Relaxed surfaces of CoAlTa2Sc10Nb10O48 (P1)

Miller indices refer to the conventional cell with roughly a = 6.9 Å, b = 17.0 Å, c = 7.0 Å, alpha = 90.1°, beta = 86.5°, gamma = 90.0°. A slab's termination, or an adsorbate's site, needn't be the most stable one. Unless it was free, the lattice is the bulk crystal's, which may come from another functional.

A (010) slab (2 Al, 2 Co, 20 Nb, 96 O, 20 Sc and 4 Ta atoms), relaxed in r2SCAN with the first 48 atoms held:
144
Lattice="9.5472 0 0 -0.1056 10.136 0 0 0 30.7079" pbc="T T F"
O 3.547 2.71 6.215
O 8.274 2.674 6.244
O 1.203 4.918 6.243
O 5.934 4.877 6.216
O 3.447 7.742 6.243
O 8.267 7.777 6.215
O 1.107 9.946 6.215
O 5.924 9.986 6.244
Co 2.381 1.265 6.704
Co 7.102 6.332 6.703
Al 7.152 1.261 6.791
Al 2.326 6.33 6.79
Ta -0.033 3.794 7.169
Ta 4.744 3.794 7.214
Ta -0.082 8.862 7.213
Ta 4.687 8.862 7.169
O 3.668 0.295 7.678
O 8.408 0.316 7.654
O 1.087 2.228 7.668
O 5.896 2.205 7.651
O 3.581 5.384 7.652
O 8.389 5.363 7.679
O 1.07 7.274 7.651
O 5.808 7.296 7.669
O 3.762 2.883 8.906
O 8.51 2.879 8.897
O 0.964 4.706 8.9
O 5.712 4.702 8.905
O 3.684 7.947 8.897
O 8.483 7.95 8.907
O 0.887 9.77 8.904
O 5.685 9.775 8.901
Nb 9.496 1.246 9.31
Nb 4.791 1.267 9.315
Nb -0.035 6.335 9.315
Nb 4.67 6.314 9.31
Sc 2.341 3.772 10.139
Sc 7.136 3.811 10.134
Sc 7.062 8.84 10.139
Sc 2.31 8.879 10.134
O 3.525 0.483 10.477
O 8.277 0.467 10.49
O 1.237 2.037 10.458
O 6.035 2.055 10.482
O 3.45 5.535 10.49
O 8.246 5.551 10.477
O 1.208 7.123 10.482
O 5.958 7.105 10.458
O 3.483 2.999 11.818
O 8.261 3.001 11.815
O 1.214 4.589 11.816
O 5.989 4.588 11.816
O 3.434 8.069 11.814
O 8.203 8.067 11.818
O 1.162 9.656 11.815
O 5.935 9.657 11.816
Sc 2.372 1.261 12.171
Sc 7.147 1.263 12.186
Sc 2.321 6.331 12.186
Sc 7.093 6.329 12.171
Nb -0.038 3.797 12.973
Nb 4.735 3.796 12.972
Nb -0.091 8.864 12.972
Nb 4.683 8.865 12.973
O 3.719 0.321 13.414
O 8.494 0.319 13.416
O 1.03 2.203 13.413
O 5.802 2.205 13.417
O 3.668 5.387 13.416
O 8.439 5.389 13.414
O 0.976 7.273 13.417
O 5.75 7.271 13.413
O 3.697 2.854 14.627
O 8.469 2.852 14.625
O 1 4.74 14.626
O 5.773 4.738 14.626
O 3.643 7.92 14.625
O 8.417 7.922 14.627
O 0.947 9.806 14.626
O 5.721 9.808 14.626
Nb -0.011 1.262 15.076
Nb 4.758 1.262 15.076
Nb 4.71 6.33 15.076
Nb 9.479 6.33 15.077
Sc 2.349 3.798 15.847
Sc 7.121 3.794 15.847
Sc 2.294 8.862 15.847
Sc 7.069 8.866 15.847
O 3.513 0.461 16.234
O 8.289 0.463 16.234
O 1.235 2.063 16.234
O 6.007 2.061 16.234
O 3.463 5.531 16.234
O 8.234 5.529 16.234
O 1.18 7.129 16.234
O 5.956 7.131 16.234
O 3.489 2.988 17.533
O 8.263 2.989 17.532
O 1.207 4.603 17.533
O 5.979 4.603 17.532
O 3.436 8.057 17.532
O 8.21 8.056 17.533
O 1.153 9.671 17.532
O 5.927 9.671 17.533
Sc 2.374 1.262 17.943
Sc 7.148 1.262 17.943
Sc 2.321 6.33 17.943
Sc 7.095 6.33 17.943
Nb -0.039 3.796 18.675
Nb 4.734 3.796 18.676
Nb -0.092 8.864 18.676
Nb 4.682 8.864 18.675
O 3.708 0.284 19.163
O 8.481 0.284 19.165
O 1.041 2.241 19.164
O 5.814 2.241 19.165
O 3.654 5.351 19.165
O 8.428 5.351 19.164
O 0.987 7.309 19.164
O 5.761 7.308 19.164
O 3.662 2.805 20.336
O 8.436 2.805 20.334
O 1.033 4.787 20.335
O 5.807 4.787 20.336
O 3.609 7.873 20.335
O 8.382 7.873 20.336
O 0.981 9.855 20.336
O 5.755 9.855 20.335
Nb -0.012 1.263 20.894
Nb 4.76 1.261 20.894
Nb -0.067 6.329 20.894
Nb 4.709 6.331 20.894
Sc 2.348 3.798 21.381
Sc 7.121 3.795 21.381
Sc 2.294 8.862 21.382
Sc 7.069 8.865 21.382
O 3.625 0.277 21.974
O 8.4 0.28 21.975
O 1.124 2.247 21.974
O 5.896 2.245 21.974
O 3.573 5.348 21.975
O 8.345 5.345 21.974
O 1.069 7.312 21.975
O 5.844 7.315 21.974

A (010) slab with H added as an adsorbate (2 Al, 2 Co, 1 H, 20 Nb, 96 O, 20 Sc and 4 Ta atoms, net moment 0.3 μB), relaxed in r2SCAN with the first 48 atoms held:
145
Lattice="9.5472 0 0 -0.1056 10.136 0 0 0 30.7079" pbc="T T F"
O 3.547 2.71 6.215
O 8.274 2.674 6.244
O 1.203 4.918 6.243
O 5.934 4.877 6.216
O 3.447 7.742 6.243
O 8.267 7.777 6.215
O 1.107 9.946 6.215
O 5.924 9.986 6.244
Co 2.381 1.265 6.704
Co 7.102 6.332 6.703
Al 7.152 1.261 6.791
Al 2.326 6.33 6.79
Ta -0.033 3.794 7.169
Ta 4.744 3.794 7.214
Ta -0.082 8.862 7.213
Ta 4.687 8.862 7.169
O 3.668 0.295 7.678
O 8.408 0.316 7.654
O 1.087 2.228 7.668
O 5.896 2.205 7.651
O 3.581 5.384 7.652
O 8.389 5.363 7.679
O 1.07 7.274 7.651
O 5.808 7.296 7.669
O 3.762 2.883 8.906
O 8.51 2.879 8.897
O 0.964 4.706 8.9
O 5.712 4.702 8.905
O 3.684 7.947 8.897
O 8.483 7.95 8.907
O 0.887 9.77 8.904
O 5.685 9.775 8.901
Nb 9.496 1.246 9.31
Nb 4.791 1.267 9.315
Nb -0.035 6.335 9.315
Nb 4.67 6.314 9.31
Sc 2.341 3.772 10.139
Sc 7.136 3.811 10.134
Sc 7.062 8.84 10.139
Sc 2.31 8.879 10.134
O 3.525 0.483 10.477
O 8.277 0.467 10.49
O 1.237 2.037 10.458
O 6.035 2.055 10.482
O 3.45 5.535 10.49
O 8.246 5.551 10.477
O 1.208 7.123 10.482
O 5.958 7.105 10.458
O 3.485 3.002 11.849
O 8.257 3.001 11.835
O 1.215 4.588 11.836
O 5.986 4.587 11.847
O 3.431 8.07 11.838
O 8.204 8.07 11.848
O 1.159 9.655 11.846
O 5.935 9.657 11.838
Sc 2.37 1.262 12.121
Sc 7.144 1.264 12.14
Sc 2.32 6.33 12.138
Sc 7.091 6.329 12.121
Nb 4.735 3.797 12.98
Nb 9.507 3.797 12.965
Nb 4.681 8.866 12.969
Nb 9.453 8.868 12.979
O 3.724 0.329 13.426
O 1.018 2.194 13.422
O 8.447 5.395 13.421
O 5.74 7.265 13.424
O 8.481 0.317 13.453
O 5.812 2.208 13.454
O 3.657 5.388 13.453
O 0.983 7.272 13.45
O 8.462 2.856 14.644
O 1.01 4.739 14.638
O 3.634 7.925 14.647
O 5.725 9.808 14.645
O 3.701 2.852 14.654
O 5.763 4.741 14.661
O 8.425 7.92 14.657
O 0.94 9.808 14.655
Nb -0.009 1.274 15.062
Nb 4.754 1.253 15.063
Nb -0.056 6.323 15.054
Nb 4.707 6.342 15.061
Sc 2.379 3.834 15.829
Sc 7.091 3.757 15.827
Sc 2.267 8.834 15.833
Sc 7.1 8.905 15.824
O 3.504 0.43 16.228
O 1.246 2.098 16.219
O 8.229 5.493 16.216
O 5.965 7.169 16.22
O 8.31 0.492 16.293
O 5.982 2.037 16.294
O 3.484 5.558 16.296
O 1.162 7.107 16.289
O 3.531 2.976 17.54
O 8.231 2.993 17.535
O 1.218 4.616 17.526
O 3.426 8.041 17.546
O 1.118 9.697 17.539
O 5.945 9.671 17.54
O 5.95 4.625 17.577
O 8.246 8.055 17.553
Sc 2.363 1.28 17.845
Sc 7.116 6.329 17.805
Sc 7.145 1.272 17.97
Sc 2.322 6.319 17.979
Nb 9.485 3.829 18.631
Nb 4.665 8.892 18.636
Nb 4.733 3.783 18.717
Nb -0.088 8.88 18.703
O 3.69 0.291 19.101
O 1.047 2.258 19.098
O 8.408 5.406 19.118
O 5.807 7.28 19.134
O 8.322 0.157 19.32
O 5.968 2.378 19.326
O 3.5 5.192 19.328
O 1.141 7.471 19.303
O 3.656 2.717 20.313
O 8.534 2.834 20.301
O 0.935 4.806 20.277
O 3.714 7.853 20.318
O 5.655 9.845 20.31
O 0.975 9.942 20.319
O 8.441 7.876 20.399
O 5.718 4.786 20.461
Nb 4.527 1.081 20.95
Nb 0.247 1.472 20.922
Nb 9.264 6.184 20.949
Nb 5.082 6.582 20.869
Sc 2.538 4.093 21.114
Sc 2.077 8.54 21.143
Sc 6.915 3.429 21.225
Sc 7.336 9.306 21.166
O 3.389 0.032 21.905
O 1.375 2.523 21.899
O 8.13 5.138 21.905
O 6.131 7.577 21.919
O 8.575 0.593 22.035
O 5.733 1.989 22.049
O 1.015 7.033 22.03
O 3.678 5.571 22.132
H 3.179 6.082 22.778

A (010) slab with H added as an adsorbate (2 Al, 2 Co, 1 H, 20 Nb, 96 O, 20 Sc and 4 Ta atoms, net moment 1 μB), relaxed in r2SCAN with the first 48 atoms held:
145
Lattice="9.5472 0 0 -0.1056 10.136 0 0 0 30.7079" pbc="T T F"
O 3.626 0.28 6.216
O 8.398 0.283 6.22
O 1.125 2.242 6.222
O 5.9 2.242 6.215
O 8.346 5.347 6.216
O 3.57 5.35 6.22
O 1.073 7.309 6.215
O 5.845 7.31 6.221
Sc 2.348 3.796 6.806
Sc 7.123 3.795 6.802
Sc 2.296 8.862 6.8
Sc 7.069 8.864 6.804
Nb -0.013 1.261 7.304
Nb 4.763 1.261 7.297
Nb -0.064 6.329 7.297
Nb 4.708 6.329 7.304
O 3.668 2.81 7.848
O 5.806 4.779 7.85
O 8.388 7.878 7.848
O 0.98 9.846 7.849
O 5.75 9.846 7.85
O 8.439 2.813 7.853
O 1.028 4.779 7.85
O 3.612 7.881 7.852
O 3.708 0.293 9.031
O 8.483 0.289 9.032
O 1.04 2.235 9.034
O 5.819 2.229 9.029
O 3.656 5.356 9.032
O 8.427 5.361 9.03
O 0.991 7.297 9.029
O 5.76 7.302 9.035
Nb 4.739 3.791 9.498
Nb 9.506 3.8 9.501
Nb -0.088 8.859 9.498
Nb 4.68 8.868 9.501
Sc 2.375 1.262 10.274
Sc 7.151 1.262 10.279
Sc 2.324 6.33 10.279
Sc 7.096 6.33 10.274
O 3.489 2.996 10.658
O 8.26 2.999 10.664
O 1.211 4.597 10.661
O 5.983 4.594 10.658
O 3.433 8.067 10.664
O 8.209 8.064 10.658
O 1.156 9.662 10.658
O 5.932 9.664 10.661
O 3.517 0.463 11.971
O 8.288 0.463 11.97
O 1.237 2.061 11.966
O 6.011 2.059 11.971
O 3.463 5.532 11.972
O 8.232 5.533 11.967
O 1.183 7.131 11.968
O 5.957 7.127 11.976
Sc 7.119 3.797 12.349
Sc 7.069 8.864 12.347
Sc 2.35 3.795 12.35
Sc 2.298 8.864 12.352
Nb -0.011 1.265 13.125
Nb 4.764 1.26 13.131
Nb 4.707 6.33 13.133
Nb 9.479 6.333 13.124
O 3.697 2.849 13.576
O 8.468 2.853 13.575
O 1 4.744 13.573
O 5.777 4.74 13.581
O 3.644 7.92 13.584
O 8.414 7.923 13.579
O 0.952 9.812 13.577
O 5.73 9.806 13.583
O 3.729 0.312 14.783
O 8.5 0.323 14.789
O 1.03 2.208 14.775
O 5.805 2.209 14.79
O 3.667 5.386 14.786
O 8.442 5.392 14.785
O 0.974 7.278 14.777
O 5.751 7.271 14.802
Nb -0.039 3.797 15.231
Nb 4.74 3.801 15.238
Nb -0.089 8.87 15.234
Nb 4.692 8.862 15.244
Sc 2.377 1.256 15.994
Sc 7.155 1.269 16.015
Sc 2.305 6.335 16.001
Sc 7.109 6.331 16.023
O 3.491 2.991 16.381
O 8.254 3.013 16.389
O 1.216 4.589 16.38
O 5.978 4.604 16.407
O 3.447 8.055 16.402
O 8.212 8.075 16.401
O 1.172 9.648 16.385
O 5.938 9.66 16.404
O 3.523 0.457 17.697
O 8.289 0.486 17.707
O 6.032 2.049 17.717
O 1.246 2.053 17.658
O 3.452 5.52 17.678
O 8.236 5.546 17.7
O 1.192 7.119 17.709
O 5.996 7.128 17.77
Sc 2.334 3.77 18.086
Sc 7.133 3.809 18.111
Sc 2.298 8.846 18.103
Sc 7.102 8.887 18.098
Nb 4.755 1.268 18.845
Nb 4.678 6.309 18.815
Nb 0.014 1.285 18.851
Nb 9.469 6.336 18.881
O 3.761 2.86 19.262
O 8.534 2.892 19.282
O 0.99 4.739 19.276
O 5.713 4.721 19.308
O 3.74 7.937 19.302
O 8.457 7.954 19.345
O 5.67 9.74 19.335
O 0.919 9.815 19.269
O 1.125 2.273 20.445
O 3.635 0.337 20.506
O 8.431 0.341 20.533
O 5.912 2.221 20.525
O 3.609 5.421 20.543
O 8.439 5.357 20.478
O 1.11 7.33 20.501
O 5.75 7.191 20.761
Ta -0.001 3.825 21.006
Ta 4.781 3.801 21.006
Ta -0.043 8.912 21.012
Ta 4.646 9.002 21.032
H 5.15 6.624 21.29
Al 7.191 1.307 21.385
Al 2.326 6.365 21.371
Co 2.362 1.342 21.55
Co 7.321 6.331 21.691
O 8.317 2.697 21.939
O 1.228 4.954 21.938
O 3.454 7.8 21.937
O 3.533 2.724 21.995
O 1.15 10.036 22
O 5.917 10.057 21.961
O 5.899 4.792 22.057
O 8.433 7.906 22.104

A (010) slab with H added as an adsorbate (2 Al, 2 Co, 1 H, 20 Nb, 96 O, 20 Sc and 4 Ta atoms, net moment 0.2 μB), relaxed in r2SCAN with the first 48 atoms held:
145
Lattice="9.5472 0 0 -0.1056 10.136 0 0 0 30.7079" pbc="T T F"
O 3.547 2.71 6.215
O 8.274 2.674 6.244
O 1.203 4.918 6.243
O 5.934 4.877 6.216
O 3.447 7.742 6.243
O 8.267 7.777 6.215
O 1.107 9.946 6.215
O 5.924 9.986 6.244
Co 2.381 1.265 6.704
Co 7.102 6.332 6.703
Al 7.152 1.261 6.791
Al 2.326 6.33 6.79
Ta -0.033 3.794 7.169
Ta 4.744 3.794 7.214
Ta -0.082 8.862 7.213
Ta 4.687 8.862 7.169
O 3.668 0.295 7.678
O 8.408 0.316 7.654
O 1.087 2.228 7.668
O 5.896 2.205 7.651
O 3.581 5.384 7.652
O 8.389 5.363 7.679
O 1.07 7.274 7.651
O 5.808 7.296 7.669
O 3.762 2.883 8.906
O 8.51 2.879 8.897
O 0.964 4.706 8.9
O 5.712 4.702 8.905
O 3.684 7.947 8.897
O 8.483 7.95 8.907
O 0.887 9.77 8.904
O 5.685 9.775 8.901
Nb 9.496 1.246 9.31
Nb 4.791 1.267 9.315
Nb -0.035 6.335 9.315
Nb 4.67 6.314 9.31
Sc 2.341 3.772 10.139
Sc 7.136 3.811 10.134
Sc 7.062 8.84 10.139
Sc 2.31 8.879 10.134
O 3.525 0.483 10.477
O 8.277 0.467 10.49
O 1.237 2.037 10.458
O 6.035 2.055 10.482
O 3.45 5.535 10.49
O 8.246 5.551 10.477
O 1.208 7.123 10.482
O 5.958 7.105 10.458
O 3.483 3.001 11.848
O 8.259 3.002 11.841
O 1.214 4.588 11.841
O 5.988 4.586 11.845
O 3.432 8.071 11.841
O 8.203 8.071 11.847
O 1.159 9.657 11.845
O 5.934 9.657 11.842
Sc 2.372 1.262 12.119
Sc 7.146 1.264 12.138
Sc 2.32 6.332 12.137
Sc 7.092 6.329 12.118
Nb -0.038 3.796 12.971
Nb 4.736 3.796 12.976
Nb -0.091 8.864 12.975
Nb 4.68 8.868 12.972
O 3.722 0.328 13.433
O 8.487 0.321 13.45
O 1.025 2.197 13.431
O 5.808 2.202 13.449
O 3.664 5.388 13.443
O 8.441 5.396 13.432
O 0.978 7.272 13.443
O 5.743 7.265 13.427
O 1 4.738 14.649
O 3.702 2.854 14.658
O 8.464 2.853 14.651
O 5.771 4.736 14.655
O 3.639 7.926 14.653
O 8.416 7.922 14.655
O 0.94 9.804 14.657
O 5.724 9.804 14.653
Nb 4.76 1.256 15.064
Nb 9.532 1.266 15.06
Nb 4.714 6.337 15.055
Nb 9.47 6.323 15.058
Sc 2.36 3.812 15.823
Sc 7.104 3.775 15.83
Sc 2.278 8.849 15.83
Sc 7.084 8.881 15.834
O 3.505 0.449 16.24
O 1.235 2.081 16.234
O 8.231 5.51 16.242
O 5.965 7.144 16.234
O 8.303 0.474 16.29
O 5.995 2.045 16.281
O 3.472 5.544 16.265
O 1.166 7.118 16.269
O 3.496 3.001 17.559
O 8.248 2.981 17.559
O 1.223 4.589 17.559
O 5.97 4.604 17.551
O 3.407 8.066 17.564
O 8.23 8.053 17.554
O 1.124 9.684 17.564
O 5.928 9.675 17.552
Sc 7.156 1.247 17.946
Sc 2.365 1.271 17.87
Sc 2.317 6.324 17.909
Sc 7.095 6.336 17.882
Nb 4.763 3.764 18.686
Nb 9.499 3.796 18.664
Nb -0.071 8.829 18.703
Nb 4.667 8.885 18.664
O 3.683 0.321 19.147
O 8.445 5.367 19.144
O 5.739 7.303 19.115
O 1.016 2.197 19.151
O 5.859 2.27 19.233
O 1.058 7.342 19.235
O 8.329 0.136 19.346
O 3.646 5.352 19.252
O 5.831 4.776 20.333
O 8.407 7.818 20.344
O 3.637 2.813 20.357
O 8.484 2.812 20.356
O 0.993 4.76 20.368
O 3.664 7.906 20.393
O 5.629 9.836 20.363
O 0.964 9.866 20.366
Nb 4.718 6.326 20.788
Nb 4.592 1.186 20.927
Nb 0.153 1.38 20.931
Nb 9.376 6.237 20.922
Sc 7.302 9.227 21.119
Sc 7.013 3.608 21.347
Sc 2.433 3.938 21.385
Sc 2.177 8.713 21.365
O 6.104 7.39 21.902
O 3.456 0.192 21.972
O 5.785 2.127 22.013
O 1.26 2.375 22.005
O 8.16 5.293 21.967
O 3.674 5.453 22.026
O 0.989 7.184 22.029
O 8.519 0.47 22.053
H 6.747 6.757 22.271

A (010) slab with H added as an adsorbate (2 Al, 2 Co, 1 H, 20 Nb, 96 O, 20 Sc and 4 Ta atoms, net moment 0.8 μB), relaxed in r2SCAN with the first 48 atoms held:
145
Lattice="9.5472 0 0 -0.1056 10.136 0 0 0 30.7079" pbc="T T F"
O 3.626 0.28 6.216
O 8.398 0.283 6.22
O 1.125 2.242 6.222
O 5.9 2.242 6.215
O 8.346 5.347 6.216
O 3.57 5.35 6.22
O 1.073 7.309 6.215
O 5.845 7.31 6.221
Sc 2.348 3.796 6.806
Sc 7.123 3.795 6.802
Sc 2.296 8.862 6.8
Sc 7.069 8.864 6.804
Nb -0.013 1.261 7.304
Nb 4.763 1.261 7.297
Nb -0.064 6.329 7.297
Nb 4.708 6.329 7.304
O 3.668 2.81 7.848
O 5.806 4.779 7.85
O 8.388 7.878 7.848
O 0.98 9.846 7.849
O 5.75 9.846 7.85
O 8.439 2.813 7.853
O 1.028 4.779 7.85
O 3.612 7.881 7.852
O 3.708 0.293 9.031
O 8.483 0.289 9.032
O 1.04 2.235 9.034
O 5.819 2.229 9.029
O 3.656 5.356 9.032
O 8.427 5.361 9.03
O 0.991 7.297 9.029
O 5.76 7.302 9.035
Nb 4.739 3.791 9.498
Nb 9.506 3.8 9.501
Nb -0.088 8.859 9.498
Nb 4.68 8.868 9.501
Sc 2.375 1.262 10.274
Sc 7.151 1.262 10.279
Sc 2.324 6.33 10.279
Sc 7.096 6.33 10.274
O 3.489 2.996 10.658
O 8.26 2.999 10.664
O 1.211 4.597 10.661
O 5.983 4.594 10.658
O 3.433 8.067 10.664
O 8.209 8.064 10.658
O 1.156 9.662 10.658
O 5.932 9.664 10.661
O 3.515 0.466 11.969
O 8.286 0.464 11.975
O 1.234 2.059 11.972
O 6.011 2.062 11.97
O 3.46 5.531 11.971
O 8.236 5.534 11.968
O 1.184 7.13 11.97
O 5.955 7.126 11.97
Sc 2.348 3.794 12.349
Sc 7.124 3.799 12.349
Sc 2.295 8.867 12.35
Sc 7.069 8.861 12.347
Nb 4.766 1.26 13.127
Nb 9.532 1.265 13.132
Nb -0.062 6.331 13.128
Nb 4.707 6.329 13.129
O 3.695 2.849 13.577
O 8.467 2.855 13.58
O 1.004 4.741 13.577
O 5.776 4.74 13.578
O 3.639 7.92 13.579
O 8.416 7.922 13.576
O 0.948 9.81 13.58
O 5.721 9.804 13.573
O 3.72 0.315 14.78
O 8.496 0.325 14.799
O 1.028 2.209 14.788
O 5.802 2.199 14.79
O 3.668 5.386 14.787
O 8.442 5.386 14.781
O 0.975 7.274 14.786
O 5.746 7.274 14.783
Nb -0.039 3.798 15.238
Nb 4.736 3.792 15.232
Nb -0.092 8.867 15.233
Nb 4.678 8.861 15.233
Sc 2.378 1.257 16.003
Sc 7.151 1.273 16.035
Sc 2.323 6.333 16.013
Sc 7.092 6.322 16.002
O 3.484 2.999 16.393
O 8.259 3.007 16.398
O 1.21 4.595 16.393
O 5.981 4.586 16.387
O 3.429 8.075 16.393
O 8.205 8.067 16.385
O 1.154 9.661 16.395
O 5.934 9.664 16.385
O 3.504 0.472 17.701
O 6.006 2.047 17.722
O 1.248 2.055 17.701
O 3.445 5.544 17.71
O 8.221 5.53 17.685
O 1.181 7.122 17.713
O 5.961 7.126 17.689
O 8.274 0.485 17.761
Sc 2.372 3.794 18.086
Sc 7.106 3.787 18.109
Sc 2.281 8.874 18.106
Sc 7.06 8.874 18.056
Nb -0.06 6.276 18.841
Nb 4.749 1.239 18.88
Nb 0.029 1.285 18.883
Nb 4.713 6.347 18.851
O 3.732 2.862 19.325
O 8.499 2.875 19.307
O 0.952 4.7 19.278
O 5.716 4.735 19.277
O 8.444 7.931 19.288
O 3.684 7.951 19.282
O 0.871 9.78 19.312
O 5.692 9.77 19.301
O 3.679 0.274 20.483
O 1.033 2.218 20.521
O 5.893 2.216 20.531
O 8.358 5.338 20.476
O 3.575 5.393 20.533
O 1.019 7.244 20.521
O 5.771 7.286 20.521
O 8.413 0.287 20.645
Ta 9.31 8.768 20.929
Ta 4.724 3.801 20.997
Ta 9.471 3.767 21.027
Ta 4.675 8.872 21.009
Al 7.118 1.268 21.415
Al 2.286 6.301 21.363
Co 2.448 1.355 21.49
Co 7.047 6.256 21.485
O 1.167 4.904 21.932
O 3.346 7.791 21.936
O 8.235 2.673 21.975
O 5.929 4.876 22.017
O 8.196 7.734 21.98
O 5.893 9.986 21.957
O 3.607 2.829 22.068
O 1.18 9.673 22.057
H 1.919 9.054 22.244

A (010) slab with H added as an adsorbate (2 Al, 2 Co, 1 H, 20 Nb, 96 O, 20 Sc and 4 Ta atoms, net moment 0.6 μB), relaxed in r2SCAN with the first 48 atoms held:
145
Lattice="9.5472 0 0 -0.1056 10.136 0 0 0 30.7079" pbc="T T F"
O 3.626 0.28 6.216
O 8.398 0.283 6.22
O 1.125 2.242 6.222
O 5.9 2.242 6.215
O 8.346 5.347 6.216
O 3.57 5.35 6.22
O 1.073 7.309 6.215
O 5.845 7.31 6.221
Sc 2.348 3.796 6.806
Sc 7.123 3.795 6.802
Sc 2.296 8.862 6.8
Sc 7.069 8.864 6.804
Nb -0.013 1.261 7.304
Nb 4.763 1.261 7.297
Nb -0.064 6.329 7.297
Nb 4.708 6.329 7.304
O 3.668 2.81 7.848
O 5.806 4.779 7.85
O 8.388 7.878 7.848
O 0.98 9.846 7.849
O 5.75 9.846 7.85
O 8.439 2.813 7.853
O 1.028 4.779 7.85
O 3.612 7.881 7.852
O 3.708 0.293 9.031
O 8.483 0.289 9.032
O 1.04 2.235 9.034
O 5.819 2.229 9.029
O 3.656 5.356 9.032
O 8.427 5.361 9.03
O 0.991 7.297 9.029
O 5.76 7.302 9.035
Nb 4.739 3.791 9.498
Nb 9.506 3.8 9.501
Nb -0.088 8.859 9.498
Nb 4.68 8.868 9.501
Sc 2.375 1.262 10.274
Sc 7.151 1.262 10.279
Sc 2.324 6.33 10.279
Sc 7.096 6.33 10.274
O 3.489 2.996 10.658
O 8.26 2.999 10.664
O 1.211 4.597 10.661
O 5.983 4.594 10.658
O 3.433 8.067 10.664
O 8.209 8.064 10.658
O 1.156 9.662 10.658
O 5.932 9.664 10.661
O 3.514 0.465 11.971
O 8.287 0.465 11.972
O 1.235 2.059 11.971
O 6.01 2.061 11.971
O 3.462 5.532 11.973
O 8.235 5.533 11.966
O 1.184 7.129 11.967
O 5.957 7.126 11.972
Sc 2.348 3.795 12.349
Sc 7.121 3.799 12.35
Sc 2.297 8.865 12.349
Sc 7.07 8.862 12.348
Nb 4.764 1.261 13.129
Nb 9.533 1.266 13.13
Nb -0.064 6.33 13.125
Nb 4.708 6.331 13.131
O 3.694 2.85 13.577
O 8.467 2.855 13.578
O 1.002 4.74 13.575
O 5.777 4.741 13.58
O 3.642 7.922 13.579
O 8.42 7.922 13.571
O 0.951 9.811 13.578
O 5.722 9.805 13.574
O 3.724 0.319 14.788
O 8.497 0.321 14.789
O 1.027 2.207 14.787
O 5.803 2.204 14.789
O 3.668 5.387 14.789
O 8.442 5.389 14.781
O 0.98 7.276 14.779
O 5.747 7.272 14.791
Nb 4.733 3.794 15.234
Nb 9.505 3.798 15.237
Nb -0.082 8.868 15.227
Nb 4.685 8.865 15.236
Sc 2.374 1.262 16.008
Sc 7.155 1.271 16.024
Sc 2.32 6.337 16.014
Sc 7.089 6.315 16.012
O 3.487 2.997 16.395
O 8.256 3.009 16.393
O 1.215 4.593 16.389
O 5.975 4.586 16.398
O 3.436 8.072 16.395
O 8.209 8.06 16.377
O 1.162 9.658 16.391
O 5.94 9.662 16.387
O 3.512 0.469 17.722
O 8.295 0.488 17.719
O 6.007 2.04 17.723
O 1.257 2.054 17.698
O 3.453 5.55 17.72
O 8.218 5.521 17.681
O 1.183 7.116 17.702
O 5.975 7.13 17.73
Sc 7.114 8.87 18.043
Sc 2.34 3.807 18.084
Sc 7.109 3.795 18.12
Sc 2.292 8.848 18.104
Nb 9.455 6.318 18.846
Nb 0.027 1.273 18.879
Nb 4.721 1.302 18.878
Nb 4.706 6.347 18.868
O 3.746 2.89 19.303
O 8.511 2.871 19.294
O 0.97 4.726 19.291
O 5.722 4.741 19.3
O 8.448 7.931 19.276
O 3.705 7.962 19.297
O 0.9 9.775 19.301
O 5.716 9.771 19.305
O 3.712 0.297 20.528
O 1.07 2.232 20.501
O 5.921 2.238 20.515
O 8.377 5.344 20.473
O 1.034 7.249 20.496
O 8.434 0.324 20.555
O 3.596 5.409 20.557
O 5.758 7.297 20.617
Ta 4.852 8.984 20.919
Ta 4.765 3.821 21.03
Ta 9.505 3.782 21.004
Ta 9.446 8.851 20.996
Al 2.239 6.24 21.323
Al 7.207 1.337 21.367
Co 2.394 1.29 21.542
Co 7.124 6.305 21.54
O 6.006 10.045 21.931
O 8.279 2.699 21.971
O 3.61 2.801 22.034
O 1.174 4.896 21.956
O 5.962 4.877 22.037
O 3.259 7.781 21.981
O 8.268 7.763 21.999
O 1.152 9.756 22.028
H 2.583 8.446 22.238
